Relaxed point defects in Sc2AlN (P63/mmc)

Each is one defect in a periodic cell, named by the atoms that it adds and removes. Nearby atoms may have rearranged, and its site needn't be the most stable one. Unless it was free, the lattice is the bulk crystal's, which may come from another functional.

One Al vacancy (Al17N18Sc36, net moment 1.5 μB), relaxed in r2SCAN:
71
Lattice="-9.6182 0 0 4.8091 -8.3296 0 0 0 14.4885" pbc="T T T"
N -1.618 -8.321 0.012
N 1.618 -8.321 0.012
N -3.207 -5.553 0.03
N 3.207 -5.553 0.03
N -4.809 -2.794 0.012
N 0 0.001 0.03
Sc 0 -7.402 1.218
Sc -1.593 -4.622 1.214
Sc 1.593 -4.622 1.214
Sc -6.414 -1.852 1.218
Sc -3.204 -1.852 1.218
Sc 0 -1.863 1.214
Sc -3.186 -7.416 1.267
Sc 3.186 -7.416 1.267
Sc -4.809 -4.605 1.267
Al -1.452 -6.376 3.622
Al 1.452 -6.376 3.622
Al 0 -3.702 3.622
Al -6.576 -3.623 3.622
Al -3.042 -3.623 3.622
Al -8.028 -1.107 3.622
Al -1.59 -1.107 3.622
Al -4.809 -0.926 3.622
Sc -3.186 -7.416 5.977
Sc 0 -7.402 6.027
Sc 3.186 -7.416 5.977
Sc -4.809 -4.605 5.977
Sc -1.593 -4.622 6.03
Sc 1.593 -4.622 6.03
Sc -6.414 -1.852 6.027
Sc -3.204 -1.852 6.027
Sc 0 -1.863 6.03
N -1.618 -8.321 7.232
N 1.618 -8.321 7.232
N -3.207 -5.553 7.214
N 3.207 -5.553 7.214
N -4.809 -2.794 7.232
N 0 0.001 7.214
N 0 -5.558 7.26
N -8.011 -2.774 7.26
N -1.607 -2.774 7.26
Sc -4.809 -6.479 8.415
Sc -1.609 -6.477 8.47
Sc 1.609 -6.477 8.47
Sc -6.41 -3.708 8.47
Sc -3.208 -3.708 8.47
Sc 0 -3.702 8.472
Sc -8.019 -0.921 8.47
Sc -4.809 -0.926 8.46
Sc -1.599 -0.921 8.47
Al -3.261 -7.372 10.866
Al 0 -7.445 10.866
Al 3.261 -7.372 10.866
Al -4.809 -4.692 10.866
Al -1.577 -4.613 10.866
Al 1.577 -4.613 10.866
Al 0 -1.881 10.866
Al -6.377 -1.831 10.866
Al -3.241 -1.831 10.866
Sc -4.809 -6.479 13.317
Sc -1.609 -6.477 13.262
Sc 1.609 -6.477 13.262
Sc -6.41 -3.708 13.262
Sc -3.208 -3.708 13.262
Sc 0 -3.702 13.26
Sc -8.019 -0.921 13.262
Sc -4.809 -0.926 13.273
Sc -1.599 -0.921 13.262
N 0 -5.558 14.473
N -8.011 -2.774 14.473
N -1.607 -2.774 14.473
